Relaxed structures: amorphous SiO2/HfO2 with an oxide layer of 75% Ge and 25% Sn

Each slab has the added oxide between SiO2 below and HfO2 above. Learned potentials melted, quenched and relaxed it. DFT then relaxed only its middle, for up to 12 steps.

A slab (Ge6Hf24O112Si24Sn2), relaxed in r2SCAN:
168
Lattice="10.5 0 0 0 10.5 0 0 0 29" pbc="T T F"
O 3.696 0.195 5.152
O 1.957 2.213 5.19
O 0.95 10.071 5.239
O 6.264 9.827 5.352
O 7.103 7.134 5.526
O 8.821 9.131 5.535
Si 2.177 0.62 5.612
O 6.562 4.452 5.62
O 9.173 5.46 5.616
O 1.336 4.87 5.706
O 0.394 7.495 5.867
Si 5.102 0.3 6.009
O 3.919 3.954 5.965
Si 7.304 8.705 5.98
Si 10.387 9.056 6.023
O 5.554 1.892 6.128
Si 2.313 3.588 6.056
Si 7.601 5.665 6.063
Si 0.138 5.901 6.217
Si 5.445 3.518 6.423
O 2.238 0.575 7.221
O 4.855 10.169 7.493
O 2.057 3.175 7.604
O 6.982 8.707 7.594
O 10.259 9.547 7.566
O 7.612 5.646 7.685
O 0.058 5.784 7.831
O 5.776 3.847 8.012
Si 1.889 1.726 8.288
O 4.657 7.613 8.398
Si 5.565 8.991 8.358
O 0.335 1.472 8.684
Si 6.919 4.729 8.816
Si 10.296 10.442 8.894
Si 0.467 6.048 9.34
O 1.604 7.159 9.31
O 2.887 1.716 9.568
O 6.005 5.762 9.722
O 8.908 0.032 9.767
Si 5.232 7.155 9.828
O 7.994 4.289 9.938
O 6.027 8.637 9.936
O 0.846 9.772 9.948
O 1.012 4.731 10.14
O 9.593 6.463 10.125
O 3.65 9.786 10.246
Sn 2.213 8.495 10.546
Si 3.608 0.826 10.702
O 3.975 6.985 10.837
O 5.105 1.345 11.027
Si 8.651 5.427 10.954
Si 8.58 10.327 11.347
O 8.037 8.849 11.646
Si 0.683 4.337 11.672
O 7.601 6.303 11.801
O 7.514 0.922 11.865
O 0.937 2.76 11.884
O 9.603 4.595 11.96
O 2.868 0.881 12.168
O 9.899 0.002 12.305
Si 6.035 1.301 12.363
Si 7.313 7.728 12.524
O 2.272 7.978 12.467
O 1.619 5.183 12.7
O 5.741 7.881 12.812
Sn 3.981 6.993 12.856
O 6.068 2.795 12.983
Ge 1.927 1.999 13.076
O 4.598 5.207 13.387
O 5.519 0.206 13.478
Si 10.41 10.413 13.815
Ge 5.864 4.184 14.001
O 8.059 7.862 13.984
O 2.56 3.302 14.138
O 0.935 1.109 14.175
O 7.387 5.044 14.157
O 0.615 8.996 14.157
O 3.519 9 14.317
Ge 1.636 4.975 14.502
O 2.397 6.666 14.641
O 10.398 4.971 14.695
Si 2.022 8.334 14.679
Si 4.5 10.296 14.685
O 9.143 0.288 14.807
O 3.575 1.098 14.939
Ge 8.767 4.932 15.244
O 5.28 3.584 15.545
Ge 7.409 7.551 15.548
Hf 3.564 2.78 15.932
O 5.753 7.354 15.929
O 5.224 9.943 16.082
O 8.487 3.508 16.162
O 2.079 4.239 16.26
O 8.506 6.363 16.256
O 1.868 8.613 16.278
Ge 8.898 0.083 16.474
O 7.988 9.021 16.548
O 8.045 1.182 17.53
Hf 5.184 8.574 17.538
O 10.109 10 17.649
O 2.852 1.76 17.675
O 0.008 2.134 17.991
O 10.406 4.609 17.982
O 3.515 7.144 17.958
Hf 8.768 3.289 18.066
O 3.901 3.941 18.144
Hf 1.586 3.46 18.171
O 6.944 7.484 18.238
Hf 1.874 8.475 18.204
O 10.443 7.463 18.264
O 6.613 2.953 18.416
O 3.584 9.63 18.407
Hf 8.722 8.517 18.475
O 6.115 9.938 18.766
Si 5.187 3.417 18.984
Hf 3.132 0.769 19.416
Hf 7.04 0.94 19.42
O 8.439 4.882 19.373
Hf 10.339 0.782 19.486
Hf 10.423 5.916 19.527
O 1.447 10.065 19.538
O 1.77 4.841 19.627
Hf 3.51 6.001 19.577
Hf 6.903 6.145 19.678
O 8.643 10.071 19.757
O 4.927 2.029 19.904
O 5.352 4.75 19.898
O 1.625 2.115 19.997
O 8.748 2.152 20.003
O 1.805 7.287 20.005
O 5.113 7.27 20.089
O 8.683 7.271 20.11
O 3.404 0.908 21.687
O 6.909 0.908 21.688
O 10.408 0.908 21.689
O 3.412 6.159 21.688
O 6.914 6.158 21.684
O 10.409 6.157 21.686
O 3.413 3.436 21.888
O 6.915 3.437 21.885
O 10.412 3.436 21.886
O 3.412 8.687 21.882
O 6.911 8.686 21.879
O 10.412 8.686 21.882
Hf 1.661 2.324 22.173
Hf 5.164 2.326 22.172
Hf 8.662 2.324 22.174
Hf 1.662 7.575 22.169
Hf 5.161 7.575 22.167
Hf 8.662 7.574 22.167
Hf 3.413 4.91 23.274
Hf 6.915 4.913 23.272
Hf 10.412 4.91 23.274
Hf 3.41 10.162 23.272
Hf 6.91 10.159 23.271
Hf 10.41 10.161 23.272
O 1.659 0.956 23.646
O 5.159 0.957 23.644
O 8.66 0.957 23.648
O 1.663 6.205 23.642
O 5.164 6.207 23.641
O 8.662 6.209 23.645
O 1.661 3.764 23.701
O 5.165 3.766 23.698
O 8.663 3.767 23.698
O 1.661 9.015 23.694
O 5.162 9.014 23.695
O 8.659 9.016 23.691

A slab (Ge6Hf24O112Si24Sn2), relaxed in r2SCAN:
168
Lattice="10.5 0 0 0 10.5 0 0 0 29" pbc="T T F"
O 8.274 3.358 5.14
O 6.327 1.685 5.221
O 5.627 4.313 5.455
O 10.084 5.055 5.549
O 4.597 10.316 5.581
O 1.891 0.118 5.68
Si 6.782 3.162 5.712
O 0.167 2.249 5.854
Si 9.652 3.538 5.996
O 1.067 7.062 6.002
O 9.02 7.674 6.021
O 9.786 10.264 5.981
Si 5.993 0.391 6.149
O 7.184 9.766 6.084
O 3.271 8.268 6.221
O 3.303 5.57 6.297
Si 3.222 9.884 6.302
Si 0.534 0.724 6.384
Si 10.114 6.482 6.359
Si 8.67 9.215 6.512
Si 4.653 4.762 6.721
Si 2.508 6.942 6.714
O 6.888 3.154 7.34
O 4.352 3.371 7.558
O 9.363 3.619 7.579
O 5.704 0.952 7.673
O 5.41 5.811 7.687
O 3.261 10.345 7.854
O 0.81 0.624 8.013
O 9.987 6.098 7.951
Si 5.638 2.513 8.146
O 8.748 9.251 8.133
O 2.224 7.022 8.306
Si 9.175 4.836 8.618
O 6.569 7.898 8.631
Si 2.168 0.381 8.903
O 7.698 5.417 8.882
Si 6.348 6.304 8.887
Si 7.829 8.713 9.331
O 1.981 2.099 9.489
O 5.579 2.577 9.727
O 10.212 4.142 9.768
O 2.222 4.876 9.763
Si 2.064 6.5 9.813
Si 1.272 3.544 10.062
O 2.268 9.837 10.106
O 7.317 9.98 10.186
O 5.62 5.963 10.322
O 8.626 7.699 10.314
O 0.651 6.942 10.454
O 3.176 7.386 10.625
O 4.854 9.485 10.715
Si 3.351 8.958 10.991
Si 5.229 2.426 11.3
Si 9.896 7.459 11.306
Si 6.202 10.115 11.342
O 3.693 2.096 11.626
O 1.384 3.384 11.688
O 6.083 1.151 11.826
Si 5.63 5.428 11.857
O 5.744 3.81 11.951
O 1.214 0.894 12.144
O 10.155 8.868 12.053
Si 2.212 2.147 12.332
O 9.566 6.218 12.342
O 3.028 9.274 12.527
O 6.864 6.147 12.589
O 6.655 9.238 12.63
O 4.335 5.816 12.777
Sn 1.159 9.666 13.034
Ge 8.313 6.154 13.536
O 2.519 2.254 13.924
O 1.405 7.968 14.065
Ge 7.347 9.16 14.189
O 8.375 7.753 14.303
Si 4.057 5.904 14.37
O 2.673 5.166 14.708
O 7.908 4.989 14.822
O 4.059 7.456 14.84
O 8.407 10.426 14.77
O 0.725 0.166 14.879
O 10.341 5.706 14.971
O 5.177 5.161 15.295
Ge 0.502 7.295 15.301
O 6.104 9.407 15.399
Hf 2.345 1.314 15.613
O 3.399 10.115 15.667
Ge 4.509 8.824 15.758
Sn 1.293 4.705 15.962
Ge 6.718 5.515 15.989
Hf 9.703 0.025 16.139
O 0.777 2.79 16.108
O 10.254 8.559 16.288
O 6.904 2.13 16.425
O 3.884 2.326 16.432
O 6.997 7.132 16.547
O 1.221 6.643 16.875
Ge 5.332 1.77 17.073
O 6.662 4.66 17.549
O 4.728 8.274 17.489
O 1.555 0.881 17.641
O 9.309 1.469 17.687
O 5.571 0.184 17.876
O 1.899 4.154 17.887
O 9.408 4.037 18.035
O 8.941 9.468 17.961
Hf 7.709 2.855 18.089
Hf 0.508 2.61 18.237
Hf 7.128 8.105 18.248
Hf 0.156 7.964 18.283
O 2.182 8.762 18.327
O 8.84 6.977 18.643
O 5.625 2.663 18.698
Si 3.649 8.123 18.701
O 3.559 6.551 19.066
Hf 5.655 4.941 19.43
O 6.24 6.792 19.357
Hf 2.07 0.079 19.494
Hf 9.083 0.166 19.594
Hf 2.212 5.16 19.579
Hf 9.346 5.287 19.605
O 0.597 6.437 19.562
O 7.587 1.51 19.694
Hf 5.562 0.754 19.766
O 3.636 1.21 19.796
O 0.383 1.275 19.83
O 0.453 3.927 20.049
O 7.495 4.196 19.982
O 4.005 9.103 19.97
O 0.248 9.21 19.96
O 7.328 9.382 19.992
O 3.893 4.136 20.091
O 2.141 5.131 21.686
O 5.643 5.135 21.688
O 9.134 5.136 21.688
O 2.141 10.38 21.681
O 5.642 10.384 21.683
O 9.133 10.384 21.683
O 2.144 2.605 21.877
O 5.646 2.607 21.883
O 9.144 2.608 21.881
O 2.144 7.854 21.879
O 5.644 7.856 21.883
O 9.143 7.857 21.881
Hf 0.394 3.72 22.169
Hf 3.894 3.72 22.168
Hf 7.394 3.725 22.172
Hf 0.394 8.969 22.165
Hf 3.896 8.969 22.166
Hf 7.393 8.974 22.169
Hf 2.144 1.133 23.264
Hf 5.645 1.134 23.268
Hf 9.143 1.135 23.267
Hf 2.144 6.383 23.269
Hf 5.645 6.385 23.273
Hf 9.142 6.386 23.272
O 0.393 5.09 23.64
O 3.894 5.089 23.642
O 0.391 10.339 23.634
O 3.893 10.339 23.637
O 7.392 10.341 23.645
O 0.395 2.28 23.694
O 3.893 2.28 23.695
O 7.395 2.282 23.695
O 7.391 5.091 23.65
O 0.394 7.532 23.695
O 3.893 7.532 23.696
O 7.395 7.533 23.697

A slab (Ge6Hf24O112Si24Sn2), relaxed in r2SCAN:
168
Lattice="10.5 0 0 0 10.5 0 0 0 30" pbc="T T F"
O 10.432 10.447 5.421
O 2.629 0.649 5.522
O 0.204 5.222 5.519
O 7.85 9.579 5.545
O 2.8 4.302 5.639
O 0.784 2.546 5.7
O 8.093 5.905 5.71
O 5.471 4.987 5.751
O 6.049 7.687 5.904
O 9.876 7.841 5.873
O 5.212 10.276 5.918
Si 1.084 0.961 6.003
Si 1.238 4.073 6.101
Si 9.383 9.387 6.114
O 4.524 2.376 6.235
Si 6.55 6.152 6.217
Si 9.622 6.257 6.22
Si 4.257 4.004 6.334
Si 6.425 9.243 6.302
Si 4.026 0.804 6.391
O 1.032 0.646 7.591
O 1.184 4.244 7.712
O 9.28 9.691 7.72
O 6.723 6.075 7.812
O 9.85 6.064 7.838
O 3.598 0.367 7.924
O 4.113 4.438 7.892
O 6.734 9.429 7.904
Si 2.177 0.593 8.713
Si 0.467 5.274 8.732
Si 8.024 10.09 8.668
O 7.815 1.216 8.758
O 5.628 2.714 9.038
Si 4.831 4.101 9.287
O 2.213 2.058 9.419
O 1.502 6.231 9.434
Si 6.778 6.329 9.392
Si 6.852 2.013 9.836
O 10.364 4.217 9.81
O 6.144 7.757 9.789
O 1.78 10.107 9.925
O 5.798 5.191 9.966
O 3.548 7.542 9.971
O 8.242 6.255 10.082
O 8.194 9.511 10.169
O 3.692 3.977 10.395
O 7.657 3.142 10.652
Si 2.222 6.939 10.657
Si 4.868 8.152 10.662
Si 2.765 2.735 10.771
O 4.581 9.724 10.769
O 6.211 1.103 11.01
O 1.24 8.032 11.285
Si 0.184 4.125 11.395
Si 1.241 9.633 11.388
O 3.665 1.652 11.548
Si 8.773 6.243 11.627
Si 4.842 0.546 11.666
O 1.597 3.4 11.674
Si 8.729 9.364 11.696
O 10.204 10.034 11.688
O 10.305 5.681 11.818
O 2.673 6.008 11.914
O 5.086 7.499 12.142
O 9.67 3.195 12.225
Si 8.082 3.505 12.172
O 8.7 7.781 12.153
O 7.838 5.116 12.386
O 2.127 10.081 12.661
O 7.833 10.173 12.781
Ge 3.846 6.639 13.023
O 4.855 0.128 13.227
O 7.458 2.535 13.3
Ge 7.932 0.965 13.97
O 4.491 5.365 13.972
O 3.224 7.831 14.116
Hf 3.342 9.754 14.179
O 9.549 0.842 14.649
O 9.337 5.455 14.816
O 10.014 8.224 15.128
O 6.723 0.896 15.227
O 7.228 7.853 15.213
Ge 8.797 7.033 15.435
Si 4.633 5.174 15.569
O 5.635 3.928 15.683
O 1.966 10.153 15.658
Hf 10.345 10.004 15.853
O 4.624 9.353 16.067
O 3.223 4.85 16.313
Ge 5.836 8.099 16.269
Hf 5.768 2.134 16.377
Sn 9.674 4.326 16.441
O 5.149 6.505 16.369
O 3.819 1.53 16.453
O 0.812 3.252 16.491
O 8.079 3.151 16.771
O 8.637 9.948 16.833
O 8.773 6.347 17.093
Sn 2.687 3.254 17.343
Hf 2.894 10.299 17.488
O 1.098 7.278 17.797
O 0.694 10.053 17.934
O 6.47 8.344 18.005
O 6.598 1.415 18.169
O 4.692 3.215 18.253
O 2.176 1.586 18.402
O 3.284 8.373 18.443
Hf 7.86 10.241 18.53
Ge 2.568 6.63 18.605
O 9.726 4.013 18.663
O 1.919 4.852 18.698
Hf 7.93 3.056 18.762
O 7.025 4.937 18.846
Hf 8.007 6.725 18.946
O 4.309 10.421 19.083
O 9.084 1.265 19.208
O 4.257 6.329 19.261
O 8.921 8.656 19.278
Hf 0.392 8.291 19.382
Hf 0.571 1.2 19.582
Hf 5.046 8.482 19.605
O 9.791 6.308 19.741
Ge 0.399 4.791 19.807
Hf 5.085 1.633 19.914
Hf 5.171 4.581 19.854
O 1.692 6.82 20.204
O 6.563 10.123 20.199
O 6.613 2.937 20.296
O 0.974 3.078 20.313
O 1.297 9.982 20.292
O 6.678 7.036 20.425
O 3.95 3.108 20.585
O 5.136 8.623 21.632
O 0.204 4.944 21.732
O 5.368 5.128 21.819
O 0.144 1.216 21.872
O 0.124 8.254 21.875
O 5.481 1.401 22.011
O 2.746 4.905 22.014
O 2.669 8.367 21.954
O 2.686 1.249 22.1
Hf 1.846 3.113 22.241
Hf 6.673 10.062 22.247
O 7.941 4.606 22.303
Hf 1.639 6.567 22.26
Hf 1.558 10.063 22.324
Hf 6.882 6.432 22.431
O 7.917 8.457 22.474
O 7.992 0.973 22.899
Hf 6.793 2.91 23.389
Hf 4.156 8.34 23.369
Hf 9.52 4.791 23.487
Hf 4.276 5.041 23.523
Hf 9.578 8.133 23.525
Hf 4.208 1.154 23.621
Hf 9.753 1.454 23.62
O 3.432 3.118 23.692
O 0.516 3.117 23.767
O 0.326 6.543 23.829
O 5.504 6.87 23.805
O 5.451 9.877 23.817
O 8.386 6.483 23.948
O 3.013 6.658 23.858
O 2.901 10 23.93
O 10.424 10.028 23.973
O 8.603 3.063 24.329
O 5.964 4.396 24.309
O 5.734 1.844 24.629

A slab (Ge6Hf24O112Si24Sn2), relaxed in r2SCAN:
168
Lattice="10.5 0 0 0 10.5 0 0 0 29" pbc="T T F"
O 8.019 7.15 5.189
O 6.321 9.27 5.295
O 5.318 6.712 5.441
O 8.17 0.663 5.644
O 4.869 4.063 5.582
O 5.598 1.404 5.816
O 0.346 6.641 5.836
Si 6.573 7.713 5.767
O 3.066 2.214 5.994
Si 6.651 0.181 6.081
O 2.818 5.676 6.088
O 0.367 1.914 6.233
Si 4.449 5.534 6.182
Si 9.285 6.987 6.228
Si 4.62 2.615 6.314
O 8.524 3.012 6.414
Si 9.27 1.555 6.51
O 1.88 10.378 6.56
Si 1.857 1.486 6.792
Si 1.638 6.504 6.838
O 9.398 8.479 6.88
O 8.886 5.684 7.11
O 2.342 7.92 7.158
O 6.735 7.722 7.387
Si 8.494 4.187 7.526
O 6.513 10.289 7.679
O 9.37 0.597 7.833
O 4.791 5.529 7.777
Si 1.972 9.331 7.793
O 4.869 2.918 7.916
Si 9.541 9.507 8.136
O 7.057 4.287 8.227
O 1.124 5.967 8.305
O 2.27 1.735 8.379
Si 6.81 8.898 8.497
O 9.59 3.572 8.554
Si 5.484 4.293 8.571
O 0.569 9.319 8.629
O 3.149 9.835 8.785
O 8.329 9.053 9.115
Si 2.82 0.772 9.533
O 5.825 8.617 9.717
Si 1.355 5.357 9.803
O 1.846 3.796 10.027
Si 9.494 3.954 10.18
O 5.426 4.318 10.189
O 4.116 1.347 10.279
O 10.335 5.333 10.415
O 2.447 6.28 10.531
O 1.598 1.016 10.592
O 8.007 4.128 10.754
Si 1.307 2.585 11.019
O 10.201 2.773 11.031
O 6.401 2.07 11.238
Si 6.532 3.709 11.24
Si 5.642 8.643 11.325
Si 5.088 1.187 11.546
O 4.426 7.654 11.663
Si 2.891 7.155 11.819
O 5.304 10.144 11.812
O 1.81 8.311 11.967
O 7.032 8.294 12.071
O 2.076 2.757 12.438
O 9.603 8.797 12.69
O 6.242 4.163 12.758
O 7.831 0.242 12.946
O 2.634 0.12 13.04
O 4.464 1.881 12.953
Si 8.064 9.097 13.036
Sn 0.873 9.666 13.024
O 0.064 1.027 13.14
O 2.925 6.155 13.121
Si 2.821 1.654 13.37
Ge 9.01 1.177 13.837
O 8.483 2.882 13.89
Sn 5.986 2.922 14.267
Si 2.131 5.987 14.496
O 1.444 4.535 14.626
O 0.997 7.098 14.609
O 7.674 8.691 14.57
O 2.473 1.943 14.946
O 4.383 3.936 14.911
O 0.725 9.718 15.037
O 5.923 1.241 15.284
Ge 8.748 3.836 15.442
O 8.838 0.545 15.53
Ge 1.446 3.167 15.65
O 3.144 6.252 15.791
O 10.226 2.649 15.868
O 7.066 3.635 15.86
Ge 4.665 5.292 15.891
Ge 0.611 8.235 15.86
O 6.064 6.266 16.009
O 9.505 5.223 16.052
Ge 8.338 9.315 16.06
O 9.448 7.78 16.306
Hf 6.107 1.064 17.2
O 6.998 9.646 17.191
O 1.918 3.149 17.322
O 1.585 8.2 17.314
Hf 9.855 1.267 17.459
O 9.39 9.816 17.556
O 4.695 2.454 17.729
O 4.402 5.092 17.677
O 4.37 10.464 17.681
O 1.194 0.461 17.791
O 1.02 5.638 17.921
O 7.934 1.781 17.957
Hf 6.297 6.303 18.029
Hf 9.519 6.26 17.984
Hf 2.949 1.413 18.133
O 7.902 4.905 18.07
Hf 2.827 6.661 18.164
O 4.76 7.62 18.265
O 7.779 7.477 18.502
O 10.112 2.719 18.904
O 10.054 7.907 19.239
Hf 0.962 9.3 19.177
Hf 8.194 9.326 19.198
Hf 1.148 4.058 19.256
Hf 4.442 9.283 19.313
Hf 8.157 3.44 19.372
Hf 4.664 3.78 19.364
O 2.644 8.094 19.535
O 2.818 2.759 19.612
O 2.842 0.087 19.749
O 6.33 2.783 19.727
O 2.845 5.324 19.729
O 6.321 10.141 19.697
O 9.798 0.046 19.791
O 9.81 5.105 19.754
O 5.976 5.403 19.786
O 1.049 4.088 21.413
O 4.544 4.089 21.415
O 8.054 4.092 21.415
O 1.044 9.339 21.407
O 4.554 9.34 21.408
O 8.049 9.341 21.408
O 1.053 1.367 21.596
O 4.547 1.368 21.601
O 8.05 1.367 21.601
O 1.05 6.613 21.605
O 4.549 6.615 21.603
O 8.047 6.616 21.603
Hf 2.799 0.25 21.886
Hf 9.801 0.248 21.888
Hf 6.299 0.25 21.889
Hf 2.799 5.496 21.898
Hf 6.298 5.5 21.895
Hf 9.799 5.497 21.898
Hf 1.052 2.832 22.994
Hf 4.548 2.832 22.996
Hf 8.052 2.833 22.994
Hf 1.049 8.083 22.992
Hf 4.55 8.084 22.992
Hf 8.049 8.087 22.992
O 2.799 1.68 23.421
O 6.299 1.686 23.417
O 9.803 1.683 23.414
O 2.795 4.123 23.371
O 6.299 4.126 23.366
O 9.804 4.125 23.372
O 2.801 6.933 23.424
O 6.298 6.936 23.421
O 9.797 6.935 23.42
O 2.797 9.373 23.354
O 6.301 9.379 23.364
O 9.798 9.377 23.363

A slab (Ge6Hf24O112Si24Sn2), relaxed in r2SCAN:
168
Lattice="10.5 0 0 0 10.5 0 0 0 29" pbc="T T F"
O 5.676 0.878 5.04
O 5.989 3.707 5.172
O 4.788 8.552 5.256
O 7.83 5.786 5.447
O 5.156 6.067 5.803
Si 5.959 2.256 5.922
Si 6.423 5.077 5.948
O -0.001 6.681 5.895
O 2.629 6.923 5.934
Si 5.198 10.013 5.859
Si 4.192 7.309 6.162
O 2.158 2.069 6.316
O 1.403 4.589 6.311
Si 8.938 6.659 6.302
O 8.448 8.192 6.295
O 8.978 0.225 6.53
O 7.445 2.252 6.545
O 3.774 10.405 6.528
Si 1.363 6.176 6.635
O 10.113 2.678 6.838
O 6.44 9.789 6.88
O 4.737 2.256 7.022
Si 1.163 3.161 6.998
Si 3.377 1.341 7.112
Si 8.837 1.728 7.143
Si 8.029 9.513 7.088
O 6.666 4.734 7.542
O 8.926 6.031 7.813
O 4.245 7.67 7.759
O 1.363 6.406 8.262
O 6.693 7.176 8.383
Si 7.486 5.762 8.496
O 2.813 1.052 8.609
O 1.645 3.34 8.554
O 8.263 9.516 8.698
O 8.643 1.626 8.75
Si 5.213 7.354 9
Si 1.98 2.102 9.537
Si 8.147 0.322 9.655
O 4.636 6.008 9.736
Si 1.408 6.848 9.806
O 0.664 1.305 9.97
O 7.667 5.248 9.991
O 2.027 8.324 10.122
O 6.662 0.475 10.293
O 5.534 8.329 10.253
O 10.456 6.64 10.482
O 2.273 5.792 10.69
O 9.118 0.026 10.899
O 2.64 2.711 10.861
O 4.038 10.469 10.992
O 5.179 2.354 11.149
Si 3.801 5.897 11.134
Si 5.426 0.753 11.28
Si 10.462 0.796 11.332
Si 7.595 5.435 11.591
Sn 2.622 9.304 11.732
Si 3.877 3.012 11.843
Si 5.698 7.749 11.781
O 6.213 6.206 11.932
O 4.094 4.598 12.025
Si 10.255 6.182 12.02
O 4.037 7.357 11.996
O 0.971 10.329 12.122
O 9.949 2.068 12.188
O 7.905 3.949 12.163
O 8.677 6.459 12.236
O 10.435 4.605 12.415
O 6.665 8.774 12.513
Si 9.349 3.437 12.758
O 5.625 0.563 12.948
O 0.763 7.031 12.978
O 3.613 2.358 13.301
O 3.123 9.794 13.625
Ge 4.023 0.815 14.037
O 9.079 3.172 14.322
Sn 6.448 9.637 14.309
O 5.168 8.103 14.53
Ge 0.955 6.596 14.685
O 1.899 5.124 14.785
O 7.974 0.78 14.992
O 6.57 3.04 15.189
Si 8.033 2.442 15.308
O 8.08 8.789 15.339
O 5.199 0.397 15.405
O 2.862 1.02 15.414
O 9.874 6.353 15.354
O 1.707 7.918 15.441
O 6.776 5.771 15.483
Ge 5.381 6.922 15.747
Hf 1.897 9.82 15.87
O 10.486 10.257 15.936
O 4.202 5.724 16.083
Ge 8.819 10.195 16.147
O 0.75 3.029 16.206
Ge 2.104 4.126 16.195
Hf 8.299 6.706 16.426
O 3.577 3.234 16.518
Hf 5.482 4.076 16.51
O 8.673 2.507 16.797
O 6.353 7.798 16.956
O 3.503 9.223 17.049
Hf 4.01 1.131 17.207
O 1.96 0.484 17.676
O 5.598 2.395 17.722
Hf 10.103 3.542 17.698
O 1.525 4.82 17.786
O 8.901 5.2 17.772
O 8.289 10.333 17.821
O 5.986 5.179 18.019
O 8.662 7.709 18.178
O 5.409 10.434 18.32
Hf 6.807 8.834 18.617
Ge 3.376 8.713 18.716
O 2.052 7.561 18.852
O 0.024 2.182 19.131
O 4.836 7.856 19.114
O 3.639 1.827 19.189
Hf 1.868 5.785 19.531
Hf 8.918 0.869 19.606
Hf 1.783 0.961 19.574
Hf 5.752 1.453 19.578
Hf 8.656 6.152 19.614
O 7.548 2.258 19.654
Hf 5.498 6.005 19.676
O 0.011 5.165 20.043
O 7.051 7.403 20.009
O 3.157 9.869 20.018
O 3.651 5.09 20.067
O 7.176 10.228 20.145
O 0.127 10.276 20.134
O 7.202 4.918 20.199
O 1.865 0.878 21.76
O 5.364 0.882 21.761
O 8.857 0.883 21.762
O 1.866 6.128 21.759
O 5.363 6.131 21.759
O 8.857 6.132 21.76
O 1.869 3.602 21.952
O 5.37 3.605 21.957
O 8.869 3.606 21.957
O 1.87 8.853 21.953
O 5.37 8.855 21.957
O 8.868 8.857 21.957
Hf 0.119 4.719 22.244
Hf 3.619 4.72 22.244
Hf 7.118 4.722 22.247
Hf 0.12 9.969 22.244
Hf 3.62 9.969 22.245
Hf 7.118 9.972 22.248
Hf 1.869 2.133 23.344
Hf 5.369 2.134 23.347
Hf 8.868 2.136 23.346
Hf 1.87 7.382 23.342
Hf 5.37 7.382 23.346
Hf 8.868 7.385 23.345
O 0.116 0.84 23.714
O 3.62 0.839 23.716
O 7.114 0.843 23.721
O 0.116 6.09 23.712
O 3.619 6.088 23.715
O 7.114 6.092 23.719
O 0.122 3.281 23.77
O 3.617 3.281 23.771
O 7.12 3.284 23.772
O 0.122 8.53 23.77
O 3.619 8.53 23.771
O 7.12 8.534 23.773
